Relaxed structures from a DFT study of an adatom of Sb on free-standing monolayer InSe

They can include metastable forms and reference structures, such as a clean host or a free molecule. Learned potentials proposed many of the starting structures, and made any amorphous part.

A slab (In72SbSe72, charge +1), relaxed in HSE06:
145
Lattice="24.2335 0 0 -12.1167 20.9868 0 0 0 21" pbc="T T F"
Se 8.017 16.288 6.939
Se 8.097 2.343 7.027
Se 12.131 2.338 7.048
Se 0.008 2.36 7.02
Se 4.056 2.361 7.01
Se 2.019 5.842 7.035
Se 6.068 5.846 7.03
Se 10.11 5.838 7.048
Se -0.013 9.322 7.045
Se 4.032 9.327 7.034
Se 8.084 9.335 7.043
Se -2.031 12.817 7.046
Se 2.001 12.814 7.032
Se 6.038 12.81 7.019
Se -8.049 16.316 7.02
Se -4.028 16.316 7.035
Se -0.004 16.317 7.034
Se 4.016 16.313 7.02
Se 12.165 16.318 7.005
Se -10.049 19.848 6.961
Se -6.025 19.821 7.01
Se -2 19.821 7.031
Se 2.029 19.822 7.043
Se 10.117 19.865 7.006
Se 16.162 2.335 7.066
Se 20.193 2.324 7.088
Se -2.027 5.826 7.058
Se 14.143 5.833 7.068
Se 18.173 5.823 7.075
Se -4.05 9.321 7.063
Se 12.123 9.331 7.066
Se 16.149 9.328 7.075
Se -6.065 12.82 7.058
Se 10.105 12.827 7.054
Se 14.129 12.827 7.088
Se 6.064 19.827 7.054
In 10.063 17.469 8.076
In 0.066 0.021 8.224
In 4.088 0.028 8.248
In -10.046 17.535 8.225
In 8.102 0.01 8.277
In 12.124 0.005 8.295
In 16.147 0.003 8.309
In -2.007 3.502 8.307
In 2.041 3.514 8.28
In 6.08 3.514 8.277
In 10.108 3.504 8.297
In 14.137 3.501 8.318
In 18.166 3.501 8.334
In 0 6.996 8.302
In 4.044 6.999 8.29
In 8.085 6.999 8.295
In 12.12 6.994 8.317
In 16.155 6.995 8.329
In 20.192 6.995 8.322
In -2.026 10.49 8.307
In 2.01 10.486 8.293
In 6.05 10.483 8.288
In 10.096 10.484 8.309
In 14.135 10.484 8.334
In 18.174 10.492 8.322
In -8.067 14 8.308
In -4.039 13.991 8.302
In -0.011 13.986 8.293
In 4.018 13.979 8.276
In 8.051 13.978 8.256
In 12.109 14.011 8.29
In -6.033 17.499 8.28
In -2.014 17.492 8.29
In 2.007 17.486 8.288
In 6.034 17.472 8.256
In 8.092 20.97 8.29
In 9.931 17.393 10.851
In 4.092 0.03 11.049
In 0.164 0.058 11.021
In -9.966 17.602 11.021
In 8.101 0.013 11.076
In 12.113 0.004 11.096
In 16.12 -0.001 11.11
In 20.059 0.009 11.109
In -2.006 3.488 11.104
In 2.048 3.518 11.082
In 6.081 3.512 11.076
In 10.106 3.503 11.097
In 14.134 3.499 11.118
In 18.163 3.5 11.135
In -4.039 6.992 11.121
In -0.002 6.99 11.102
In 4.044 6.996 11.09
In 8.08 6.99 11.096
In 12.117 6.992 11.118
In 16.154 6.995 11.13
In -6.062 10.495 11.121
In -2.027 10.489 11.107
In 2.007 10.482 11.093
In 6.043 10.477 11.088
In 10.079 10.463 11.11
In 14.132 10.482 11.135
In 12.057 13.869 11.109
In -8.08 14.007 11.104
In -4.044 13.992 11.102
In -0.016 13.985 11.093
In 4.007 13.973 11.076
In 8.02 13.968 11.058
In -6.026 17.503 11.082
In -2.017 17.493 11.09
In 1.998 17.483 11.088
In 6.01 17.45 11.058
Se 12.103 16.461 12.178
Se 10.21 19.739 12.178
Se 0.03 2.326 12.343
Se 4.062 2.342 12.326
Se 8.085 2.336 12.342
Se 6.061 5.831 12.347
Se 4.029 9.323 12.349
Se 2.003 12.815 12.346
Se 6.031 12.816 12.337
Se -0.009 16.317 12.35
Se 4.017 16.304 12.337
Se 8.056 16.31 12.312
Se -8.068 16.352 12.343
Se -6.038 19.836 12.327
Se -2.017 19.822 12.347
Se 12.116 2.329 12.361
Se 16.151 2.319 12.379
Se 20.207 2.303 12.375
Se -2.016 5.81 12.364
Se 2.026 5.831 12.351
Se 10.094 5.83 12.361
Se 14.134 5.828 12.379
Se 18.178 5.825 12.386
Se -4.043 9.325 12.372
Se -0.007 9.319 12.357
Se 8.059 9.321 12.359
Se 12.104 9.33 12.379
Se 16.153 9.332 12.386
Se -6.073 12.837 12.364
Se -2.03 12.823 12.357
Se 10.03 12.816 12.369
Se 14.118 12.85 12.375
Se -4.035 16.328 12.351
Se 2.005 19.808 12.359
Se 6.017 19.767 12.369
Se -10.032 19.859 12.359
Sb 11.154 18.099 14.061

A slab (In72SbSe72, net moment 1 μB), relaxed in HSE06:
145
Lattice="24.2335 0 0 -12.1167 20.9868 0 0 0 21" pbc="T T F"
Se 4.019 2.343 7.105
Se 8.062 2.337 7.079
Se 12.104 2.337 7.081
Se 16.142 2.34 7.097
Se 2.006 5.81 7.147
Se 6.042 5.836 7.103
Se 10.079 5.84 7.078
Se 14.126 5.838 7.082
Se 18.183 5.826 7.106
Se -4.024 9.305 7.123
Se 0.007 9.311 7.13
Se 4.038 9.328 7.126
Se 8.064 9.339 7.104
Se 12.104 9.339 7.08
Se 16.165 9.328 7.075
Se -6.039 12.814 7.094
Se -1.999 12.813 7.111
Se 2.038 12.827 7.13
Se 6.069 12.846 7.148
Se 10.078 12.837 7.107
Se 14.152 12.823 7.07
Se -8.063 16.314 7.093
Se -4.019 16.311 7.094
Se 0.027 16.321 7.123
Se -6.048 19.807 7.069
Se -2.016 19.812 7.075
Se 2.027 19.815 7.106
Se -0.02 2.291 7.226
Se -2.022 5.794 7.16
Se 4.068 16.343 7.161
Se 12.109 16.34 7.173
Se 8.103 16.36 7.226
Se -10.117 19.819 7.172
Se 10.058 19.843 7.316
Se 20.188 2.243 7.368
Se 6.132 19.87 7.368
In 4.07 0.004 8.333
In 8.083 0 8.323
In 12.109 0.004 8.334
In 6.05 3.502 8.35
In 10.082 3.507 8.329
In 14.117 3.509 8.342
In 8.066 7.002 8.348
In 12.102 7.004 8.33
In 16.149 7 8.334
In -6.053 10.482 8.349
In 14.139 10.489 8.324
In -8.063 13.978 8.342
In 12.128 13.962 8.335
In -6.039 17.483 8.341
In -2.007 17.49 8.349
In 16.106 0.04 8.402
In 2.019 3.485 8.416
In 18.115 3.521 8.403
In -0.006 6.986 8.4
In 4.031 6.994 8.378
In 20.191 6.98 8.394
In -2.01 10.485 8.374
In 2.022 10.492 8.38
In 6.056 10.501 8.379
In 10.089 10.499 8.351
In -4.022 13.981 8.353
In 0.012 13.987 8.374
In 4.044 14 8.401
In 8.088 13.998 8.418
In -10.061 17.468 8.386
In 2.031 17.5 8.394
In -2.009 3.504 8.485
In 6.058 17.477 8.485
In 10.126 17.488 8.506
In -12.101 20.963 8.507
In 8.134 20.954 8.743
In 4.145 0.012 11.122
In 8.093 0.003 11.121
In 12.068 0.01 11.133
In 6.051 3.506 11.15
In 10.073 3.513 11.127
In 14.089 3.525 11.143
In 8.064 7.003 11.147
In 12.091 7.009 11.127
In 16.123 7.033 11.133
In -6.053 10.483 11.148
In 14.141 10.478 11.122
In 12.158 13.894 11.124
In -8.049 13.961 11.143
In -6.017 17.479 11.142
In -2.008 17.489 11.148
In 15.994 0.057 11.182
In 2.003 3.469 11.215
In 18.046 3.609 11.183
In -0.004 6.996 11.199
In 4.029 6.991 11.177
In 20.183 6.995 11.197
In -2.011 10.49 11.173
In 2.021 10.492 11.179
In 6.057 10.503 11.178
In 10.086 10.495 11.151
In -4.019 13.98 11.151
In 0.007 13.985 11.173
In 4.036 13.993 11.2
In 8.094 14.019 11.217
In -10.004 17.435 11.177
In 2.014 17.5 11.197
In -2.031 3.521 11.272
In 6.032 17.486 11.272
In 10.217 17.5 11.315
In 12.165 20.877 11.315
In 20.052 0.082 11.589
Se 4.06 2.316 12.423
Se 8.072 2.33 12.386
Se 12.076 2.344 12.387
Se 2.018 5.82 12.443
Se 6.059 5.829 12.414
Se 10.084 5.837 12.392
Se 14.106 5.858 12.387
Se 18.112 5.919 12.449
Se -4.039 9.338 12.422
Se 0.005 9.333 12.44
Se 4.041 9.325 12.43
Se 8.078 9.326 12.415
Se 12.115 9.333 12.386
Se 16.147 9.343 12.401
Se -6.034 12.809 12.403
Se -2.012 12.821 12.423
Se 2.016 12.817 12.44
Se 6.065 12.83 12.445
Se 10.121 12.814 12.425
Se 14.178 12.78 12.403
Se 12.257 16.175 12.426
Se -7.995 16.275 12.421
Se -4.012 16.31 12.403
Se -0.009 16.318 12.423
Se -9.899 19.774 12.424
Se -5.998 19.807 12.403
Se -2.038 19.82 12.401
Se 1.91 19.831 12.449
Se -0.008 2.295 12.489
Se 16.072 2.38 12.453
Se 20.058 2.574 12.496
Se -2.022 5.871 12.484
Se 4.001 16.304 12.484
Se 8.106 16.348 12.489
Se 5.78 19.818 12.495
Sb 11.058 19.268 13.486
Se 8.945 20.485 13.931

A slab (In72SbSe72, net moment 1 μB), relaxed in HSE06:
145
Lattice="24.2335 0 0 -12.1167 20.9868 0 0 0 21" pbc="T T F"
Se -0.003 2.349 6.675
Se 4.035 2.335 6.689
Se 8.076 2.333 6.688
Se 12.114 2.333 6.693
Se 16.153 2.334 6.702
Se 20.189 2.347 6.682
Se -2.024 5.832 6.703
Se 2.016 5.836 6.691
Se 6.054 5.833 6.688
Se 10.094 5.832 6.689
Se 14.134 5.832 6.693
Se 18.171 5.834 6.697
Se -4.042 9.33 6.699
Se -0.005 9.331 6.697
Se 4.033 9.33 6.693
Se 8.073 9.329 6.687
Se 12.115 9.329 6.688
Se 16.155 9.329 6.694
Se -6.06 12.828 6.698
Se -2.023 12.827 6.7
Se 2.014 12.827 6.696
Se 6.051 12.825 6.69
Se 10.093 12.827 6.688
Se 14.142 12.822 6.683
Se -8.089 16.33 6.716
Se -4.042 16.323 6.698
Se -0.004 16.324 6.699
Se 4.035 16.326 6.701
Se 8.061 16.316 6.673
Se 12.136 16.314 6.672
Se -10.081 19.809 6.674
Se -6.053 19.817 6.684
Se -2.021 19.821 6.694
Se 2.014 19.823 6.696
Se 6.042 19.818 6.682
Se 10.09 19.824 6.731
In 0.032 0.013 7.904
In 4.049 0 7.944
In 8.075 0.002 7.944
In 12.111 0.003 7.949
In 20.162 0.019 7.941
In 2.019 3.504 7.943
In 6.056 3.501 7.941
In 10.093 3.5 7.944
In 14.129 3.502 7.949
In 22.209 3.497 7.948
In -0.001 7 7.95
In 4.037 6.998 7.945
In 8.074 6.998 7.942
In 12.112 6.998 7.944
In 16.15 7 7.949
In 6.055 10.493 7.944
In 10.094 10.494 7.94
In 14.133 10.495 7.943
In 4.035 13.99 7.949
In 8.072 13.988 7.941
In 12.122 13.983 7.943
In 6.057 17.493 7.946
In 10.102 17.452 7.904
In 16.148 0 7.951
In 18.172 3.504 7.952
In 20.189 7 7.954
In -6.062 10.497 7.952
In -2.023 10.496 7.954
In 2.015 10.496 7.95
In -4.042 13.993 7.954
In -0.004 13.993 7.953
In 16.152 13.989 7.952
In -6.058 17.494 7.953
In -2.024 17.491 7.952
In 2.013 17.492 7.953
In 14.124 17.495 7.97
In 8.072 0.003 10.743
In 12.106 0.004 10.749
In 0.128 0.051 10.697
In 20.09 0.063 10.75
In 2.022 3.511 10.744
In 6.056 3.502 10.739
In 10.092 3.501 10.743
In 14.127 3.504 10.748
In 22.208 3.493 10.75
In -0.002 7 10.749
In 4.039 6.999 10.744
In 8.074 6.998 10.742
In 12.111 6.999 10.743
In 16.147 7.003 10.749
In 2.015 10.496 10.75
In 6.055 10.492 10.743
In 10.093 10.493 10.738
In 14.13 10.497 10.743
In 4.034 13.991 10.747
In 8.068 13.982 10.743
In 12.119 14.007 10.747
In 10.119 17.35 10.697
In 6.06 17.497 10.747
In -8.088 20.978 10.748
In 16.137 0.002 10.752
In 18.164 3.513 10.753
In 20.189 7 10.753
In -2.024 10.497 10.753
In 18.17 10.497 10.751
In -4.043 13.994 10.753
In -0.005 13.993 10.752
In 16.149 13.991 10.75
In -6.061 17.494 10.751
In -2.025 17.491 10.751
In 2.013 17.492 10.751
In 14.113 17.501 10.781
Se 10.132 19.8 11.813
Se 0.003 2.336 12.005
Se 4.038 2.336 11.989
Se 8.073 2.335 11.996
Se 12.109 2.336 12.001
Se 16.147 2.337 12
Se 20.181 2.363 12.032
Se -2.021 5.828 11.998
Se 2.019 5.836 12.001
Se 6.056 5.832 11.997
Se 10.092 5.833 11.996
Se 14.129 5.835 12.001
Se 18.166 5.842 12.007
Se -4.043 9.331 12.006
Se -0.003 9.33 12.005
Se 4.036 9.329 12
Se 8.075 9.329 11.996
Se 12.111 9.331 11.995
Se 16.148 9.333 12.002
Se -6.063 12.828 12.006
Se -2.023 12.828 12.007
Se 2.016 12.827 12.004
Se 6.052 12.822 12
Se 10.094 12.825 11.988
Se 14.13 12.825 12
Se -8.084 16.327 12
Se -4.044 16.326 12.006
Se -0.004 16.325 12.005
Se 4.04 16.326 11.996
Se 8.075 16.318 12.004
Se -6.06 19.827 12.001
Se -2.027 19.824 12.002
Se 2.005 19.823 12.007
Se 6.027 19.818 12.028
Se 12.112 16.318 12.056
Se -10.095 19.828 12.053
Sb 10.711 19.513 14.328

A slab (In72SbSe72, net moment 3 μB), relaxed in HSE06:
145
Lattice="24.2335 0 0 -12.1167 20.9868 0 0 0 21" pbc="T T F"
Se -0.001 2.327 6.226
Se 4.037 2.331 6.218
Se 8.076 2.33 6.216
Se 12.116 2.331 6.215
Se 16.156 2.33 6.217
Se 20.194 2.331 6.22
Se -2.021 5.827 6.22
Se 2.018 5.827 6.219
Se 6.057 5.829 6.216
Se 10.097 5.829 6.215
Se 14.136 5.829 6.217
Se 18.174 5.829 6.219
Se -4.041 9.327 6.22
Se -0.001 9.326 6.218
Se 4.038 9.327 6.217
Se 8.077 9.328 6.218
Se 12.116 9.328 6.219
Se 16.155 9.327 6.22
Se -6.061 12.825 6.223
Se -2.021 12.825 6.219
Se 2.019 12.825 6.218
Se 6.059 12.826 6.221
Se 10.096 12.825 6.222
Se 14.136 12.825 6.223
Se -8.082 16.323 6.229
Se -4.042 16.322 6.221
Se -0.001 16.322 6.218
Se 4.04 16.322 6.221
Se 8.08 16.323 6.228
Se 12.116 16.323 6.232
Se -10.1 19.818 6.229
Se -6.06 19.818 6.219
Se -2.021 19.819 6.217
Se 2.019 19.819 6.217
Se 6.058 19.818 6.221
Se 10.098 19.818 6.23
In -0.001 -0.002 7.484
In 4.04 0 7.473
In 8.077 -0.001 7.47
In 12.116 -0.001 7.469
In 16.154 -0.001 7.472
In 20.192 0 7.475
In -2.021 3.496 7.476
In 2.019 3.497 7.474
In 6.057 3.497 7.469
In 10.096 3.497 7.468
In 14.135 3.497 7.469
In 18.174 3.497 7.472
In -4.04 6.994 7.473
In -0.001 6.994 7.472
In 4.038 6.995 7.47
In 8.077 6.995 7.469
In 12.116 6.995 7.47
In 16.155 6.995 7.472
In -6.06 10.492 7.474
In -2.021 10.492 7.472
In 2.018 10.492 7.471
In 6.058 10.492 7.472
In 10.096 10.492 7.474
In 14.135 10.492 7.475
In -8.079 13.99 7.48
In -4.04 13.99 7.475
In -0.001 13.99 7.472
In 4.038 13.99 7.474
In 8.077 13.99 7.478
In 12.116 13.988 7.478
In -10.099 17.488 7.486
In -6.059 17.488 7.477
In -2.021 17.488 7.472
In 2.019 17.488 7.472
In 6.058 17.488 7.477
In 10.097 17.488 7.487
In -0.001 -0.001 10.284
In 4.04 0.001 10.272
In 8.078 -0.001 10.269
In 12.116 -0.001 10.268
In 16.154 -0.001 10.271
In 20.191 0 10.274
In -2.021 3.497 10.275
In 2.019 3.497 10.274
In 6.058 3.497 10.268
In 10.097 3.497 10.267
In 14.135 3.497 10.268
In 18.174 3.497 10.271
In -4.04 6.995 10.272
In -0.001 6.995 10.271
In 4.038 6.995 10.269
In 8.077 6.994 10.268
In 12.116 6.994 10.269
In 16.154 6.994 10.271
In -6.059 10.492 10.274
In -2.02 10.492 10.271
In 2.018 10.492 10.27
In 6.057 10.492 10.271
In 10.096 10.492 10.273
In 14.135 10.492 10.274
In -8.079 13.989 10.279
In -4.04 13.99 10.274
In -0.001 13.99 10.271
In 4.038 13.99 10.273
In 8.077 13.99 10.278
In 12.116 13.988 10.277
In -10.098 17.488 10.286
In -6.059 17.489 10.277
In -2.02 17.488 10.271
In 2.018 17.488 10.271
In 6.057 17.488 10.277
In 10.096 17.488 10.287
Se -0.001 2.334 11.531
Se 4.04 2.333 11.526
Se 8.078 2.332 11.522
Se 12.115 2.331 11.521
Se 16.153 2.331 11.524
Se 20.192 2.333 11.528
Se -2.02 5.83 11.526
Se 2.019 5.83 11.525
Se 6.058 5.829 11.522
Se 10.096 5.828 11.522
Se 14.135 5.828 11.523
Se 18.174 5.829 11.525
Se -4.039 9.326 11.526
Se -0.001 9.327 11.524
Se 4.038 9.326 11.523
Se 8.076 9.325 11.524
Se 12.115 9.325 11.525
Se 16.155 9.325 11.527
Se -6.058 12.823 11.529
Se -2.02 12.824 11.526
Se 2.018 12.823 11.525
Se 6.056 12.823 11.527
Se 10.096 12.821 11.53
Se 14.135 12.822 11.531
Se -8.076 16.321 11.534
Se -4.038 16.322 11.527
Se -0.001 16.322 11.524
Se 4.036 16.322 11.527
Se 8.074 16.321 11.534
Se 12.116 16.318 11.539
Se -10.094 19.824 11.537
Se -6.057 19.822 11.527
Se -2.02 19.82 11.523
Se 2.017 19.82 11.524
Se 6.055 19.821 11.528
Se 10.092 19.823 11.538
Sb 12.123 18.675 14.785

A slab (In72SbSe72, charge -1, net moment 2 μB), relaxed in HSE06:
145
Lattice="24.2335 0 0 -12.1167 20.9868 0 0 0 21" pbc="T T F"
Se 0 2.33 6.249
Se 4.039 2.334 6.244
Se 8.078 2.332 6.244
Se 12.117 2.332 6.244
Se 16.156 2.332 6.244
Se 20.195 2.334 6.244
Se -2.019 5.829 6.246
Se 2.019 5.829 6.246
Se 6.058 5.83 6.244
Se 10.097 5.83 6.244
Se 14.137 5.83 6.244
Se 18.176 5.83 6.244
Se -4.038 9.328 6.245
Se 0 9.327 6.245
Se 4.039 9.327 6.245
Se 8.078 9.327 6.244
Se 12.117 9.328 6.244
Se 16.156 9.328 6.244
Se -6.058 12.826 6.246
Se -2.019 12.825 6.245
Se 2.02 12.825 6.245
Se 6.059 12.825 6.246
Se 10.096 12.825 6.244
Se 14.138 12.825 6.244
Se -8.079 16.324 6.25
Se -4.039 16.323 6.246
Se 0 16.323 6.245
Se 4.039 16.323 6.246
Se 8.08 16.324 6.25
Se -6.057 19.819 6.244
Se -2.019 19.82 6.244
Se 2.02 19.82 6.244
Se 6.057 19.819 6.244
Se 12.117 16.324 6.25
Se -10.098 19.82 6.251
Se 10.099 19.82 6.251
In 0.001 -0.001 7.506
In 4.042 0.001 7.498
In 8.078 0 7.498
In 12.117 0 7.498
In 16.156 0 7.498
In 20.193 0.001 7.498
In -2.02 3.498 7.5
In 2.02 3.498 7.5
In 6.059 3.498 7.498
In 10.098 3.498 7.497
In 14.136 3.498 7.497
In 18.175 3.498 7.498
In -4.039 6.995 7.499
In 0 6.996 7.499
In 4.039 6.995 7.499
In 8.078 6.996 7.498
In 12.117 6.995 7.497
In 16.156 6.996 7.498
In -6.058 10.493 7.499
In -2.019 10.493 7.499
In 2.02 10.493 7.499
In 6.059 10.493 7.499
In 10.097 10.493 7.498
In 14.137 10.493 7.498
In -8.078 13.991 7.5
In -4.039 13.991 7.499
In 0 13.991 7.499
In 4.039 13.991 7.499
In 8.078 13.991 7.5
In 12.117 13.989 7.498
In -10.098 17.489 7.506
In -6.058 17.489 7.5
In -2.019 17.489 7.499
In 2.02 17.489 7.499
In 6.058 17.489 7.5
In 10.098 17.489 7.505
In 0 0.001 10.309
In 4.04 0.001 10.301
In 8.079 0 10.3
In 12.117 0 10.3
In 16.154 0 10.3
In 20.193 0.001 10.301
In -2.02 3.498 10.302
In 2.021 3.498 10.302
In 6.059 3.499 10.3
In 10.098 3.498 10.299
In 14.136 3.498 10.299
In 18.175 3.499 10.3
In -4.039 6.996 10.301
In 0 6.996 10.301
In 4.039 6.996 10.301
In 8.078 6.996 10.3
In 12.117 6.995 10.299
In 16.156 6.996 10.3
In -6.058 10.493 10.301
In -2.019 10.493 10.301
In 2.02 10.493 10.301
In 6.059 10.493 10.301
In 10.097 10.492 10.3
In 14.137 10.492 10.3
In -8.078 13.991 10.302
In -4.039 13.991 10.301
In 0 13.991 10.301
In 4.039 13.991 10.301
In 8.078 13.99 10.302
In 12.117 13.989 10.301
In -10.097 17.489 10.309
In -6.058 17.49 10.302
In -2.019 17.489 10.301
In 2.019 17.489 10.301
In 6.058 17.49 10.302
In 10.097 17.489 10.308
Se 0 2.334 11.558
Se 4.041 2.333 11.554
Se 8.079 2.332 11.552
Se 12.117 2.332 11.553
Se 16.155 2.332 11.552
Se 20.193 2.333 11.554
Se -2.02 5.83 11.555
Se 2.02 5.83 11.555
Se 6.059 5.83 11.554
Se 10.098 5.829 11.552
Se 14.136 5.829 11.553
Se 18.175 5.83 11.554
Se -4.039 9.327 11.554
Se 0 9.328 11.554
Se 4.039 9.327 11.554
Se 8.078 9.327 11.554
Se 12.117 9.327 11.552
Se 16.156 9.327 11.554
Se -6.058 12.825 11.555
Se -2.019 12.825 11.554
Se 2.019 12.825 11.554
Se 6.058 12.825 11.555
Se 10.097 12.823 11.554
Se 14.137 12.823 11.554
Se -8.076 16.322 11.557
Se -4.038 16.323 11.555
Se 0 16.323 11.554
Se 4.038 16.323 11.555
Se 8.076 16.322 11.557
Se 12.117 16.321 11.563
Se -10.095 19.822 11.563
Se -6.056 19.822 11.554
Se -2.018 19.821 11.554
Se 2.019 19.821 11.554
Se 6.056 19.822 11.554
Se 10.095 19.822 11.563
Sb 12.12 18.654 14.756

A slab (In72SbSe72, charge -1), relaxed in HSE06:
145
Lattice="24.2335 0 0 -12.1167 20.9868 0 0 0 21" pbc="T T F"
Se 5.973 12.782 6.749
Se 12.15 9.286 6.846
Se 10.171 12.774 6.777
Se 8.047 2.308 6.912
Se 12.101 2.311 6.885
Se 16.168 2.327 6.875
Se 20.202 2.355 6.884
Se -2.006 5.827 6.936
Se 2.014 5.811 6.938
Se 6.036 5.803 6.902
Se 10.086 5.805 6.868
Se 14.151 5.81 6.856
Se 18.192 5.832 6.895
Se -4.02 9.336 6.914
Se 0.009 9.334 6.921
Se 4.028 9.309 6.91
Se 8.066 9.309 6.865
Se 16.183 9.321 6.884
Se -6.05 12.833 6.925
Se -2.008 12.838 6.936
Se 2.024 12.847 6.935
Se 14.152 12.815 6.907
Se -4.059 16.326 6.947
Se 0.008 16.33 6.95
Se -2.052 19.807 6.925
Se 1.987 19.794 6.894
Se -0.014 2.306 6.968
Se 4.005 2.302 6.963
Se -8.125 16.327 6.974
Se 8.021 16.264 7.004
Se 12.047 16.309 7.007
Se 6.038 19.743 6.99
Se -10.151 19.801 6.997
Se -6.103 19.807 6.954
Se 4.112 16.374 7.075
Se 10.061 19.771 7.112
In 10.083 3.483 8.137
In 14.137 3.482 8.117
In 18.179 3.494 8.148
In 8.07 6.987 8.123
In 12.123 6.968 8.107
In 16.157 6.986 8.128
In 6.06 10.532 8.111
In 10.12 10.484 8.073
In 14.143 10.472 8.127
In 8.057 13.792 8.104
In 4.006 20.976 8.138
In 20.114 0.042 8.187
In 1.995 3.49 8.211
In 6.039 3.485 8.176
In 22.199 3.491 8.193
In -4.035 7.001 8.164
In 0.008 7.007 8.183
In 4.039 6.993 8.173
In -6.05 10.493 8.16
In -2.005 10.502 8.177
In 2.033 10.507 8.169
In 12.092 13.937 8.176
In -4.035 13.989 8.19
In 0.015 13.999 8.2
In 4.091 13.974 8.172
In 16.147 13.974 8.187
In -6.089 17.475 8.209
In -2.025 17.482 8.192
In 2.027 17.497 8.223
In 14.063 17.459 8.243
In -8.122 20.958 8.227
In -4.069 20.972 8.182
In -0.012 20.972 8.155
In 12.085 20.981 8.28
In 10.002 17.398 8.377
In 6.155 17.467 8.433
In 16.111 0.016 10.925
In 10.081 3.49 10.935
In 14.126 3.499 10.913
In 8.072 6.99 10.92
In 12.127 6.959 10.903
In 16.157 6.984 10.927
In 10.136 10.434 10.87
In 14.158 10.442 10.926
In 6.127 10.608 10.917
In 8.298 14.082 10.891
In 20.077 0.13 10.966
In -2.028 3.523 10.997
In 2.021 3.533 11.012
In 6.044 3.493 10.975
In 18.167 3.517 10.953
In -4.032 7.013 10.962
In 0.023 7.031 10.98
In 4.068 7.04 10.97
In -6.044 10.492 10.96
In -1.992 10.509 10.977
In 2.062 10.532 10.968
In 12.157 13.872 10.99
In -4.019 13.989 10.988
In 0.044 14.009 10.997
In 4.145 14.038 10.975
In 16.163 13.969 10.984
In 14.014 17.442 11.041
In -6.097 17.47 11.007
In -2.025 17.483 10.992
In 2.036 17.513 11.018
In -8.112 20.958 11.028
In -4.064 20.975 10.98
In -0.017 20.983 10.954
In 0.058 0.078 11.082
In 9.714 16.599 11.067
In 6.22 17.593 11.307
Se 10.023 19.741 11.876
Se 8.095 9.322 12.144
Se 4.031 2.33 12.248
Se 8.071 2.33 12.216
Se 12.107 2.341 12.183
Se 16.128 2.365 12.179
Se 6.069 5.832 12.212
Se 10.095 5.824 12.171
Se 14.138 5.817 12.178
Se 18.174 5.85 12.2
Se -2.006 5.871 12.225
Se 2.047 5.878 12.239
Se -4.019 9.34 12.219
Se 12.143 9.263 12.163
Se 16.178 9.299 12.196
Se 0.037 9.362 12.228
Se 4.108 9.388 12.187
Se 10.162 12.662 12.21
Se 14.195 12.734 12.231
Se -6.035 12.813 12.231
Se -1.989 12.834 12.237
Se 2.092 12.86 12.218
Se 6.217 12.934 12.179
Se -8.121 16.3 12.242
Se -4.051 16.319 12.243
Se -2.036 19.826 12.227
Se 1.99 19.859 12.239
Se 0 2.411 12.308
Se 20.18 2.42 12.276
Se 12.075 16.169 12.291
Se -0.003 16.335 12.255
Se 4.047 16.349 12.271
Se -10.112 19.787 12.318
Se -6.07 19.809 12.258
Se 5.979 20.038 12.326
Se 8.139 17.06 13.161
Sb 9.024 19.219 14.251
